Computed properties of LiBaGaP2 (I-4m2)

The formula and the starting structure were drawn at random, so another structure may well be more stable.

PBEsol: plane-wave DFT (Quantum ESPRESSO), gave the structure
HSE06@PBE: hybrid DFT (GPAW), at the PBEsol geometry
MACE-MPA-0: machine-learned potential, relaxed for itself
r2SCAN: meta-GGA DFT (GPAW), at the PBEsol geometry

Computing times, on virtual CPUs of a shared server
Method | k-points | One run
PBEsol (Quantum ESPRESSO) | 6×6×6 | not given
r2SCAN (GPAW) | 6×6×6 | 65 s on 2 CPUs
HSE06@PBE (GPAW) | 4×4×4 | 1.7 min on 2 CPUs
MACE-MPA-0 | n/a | under 1 s on 1 CPU
One run is the wall time to compute the 5-atom cell from scratch, at fixed geometry with those k-points, plus any analysis of its bands, orbitals and charges, which differs between methods.

The formation energy's elemental references include orthorhombic P. In PBEsol, the conduction edge lies off the points of symmetry and was only roughly located, which at times puts the electron mass 10% or more off.

data_LiBaGaP2
_symmetry_space_group_name_H-M 'I-4m2'
_symmetry_Int_Tables_number 119
_cell_length_a 3.967
_cell_length_b 3.967
_cell_length_c 13.046
_cell_angle_alpha 90
_cell_angle_beta 90
_cell_angle_gamma 90
loop_
_atom_site_label
_atom_site_fract_x
_atom_site_fract_y
_atom_site_fract_z
Li1 0 0.5 0.25
P1 0 0 0.1392
Ga1 0.5 0 0.25
Ba1 0 0 0.5

Property | Method and value
Band gap (eV) | PBEsol gives 0.36, HSE06@PBE gives 1.06, r2SCAN gives 0.69
Formation energy (eV/atom) | PBEsol gives −0.825, MACE-MPA-0 gives −0.787
Volume per atom (Å³) | PBEsol gives 20.53, MACE-MPA-0 gives 21.93
Bulk modulus (GPa) | MACE-MPA-0 gives 45
Harmonic-mean electron mass (m_e) | PBEsol gives 0.286, r2SCAN gives 0.319
Harmonic-mean hole mass (m_e) | PBEsol gives 0.25, r2SCAN gives 0.32

In PBEsol the gap is indirect; the valence edge is mainly P p; the conduction edge is mainly Ba d.

At 0 K, MACE-MPA-0 finds no imaginary vibration in a supercell of 20 atoms.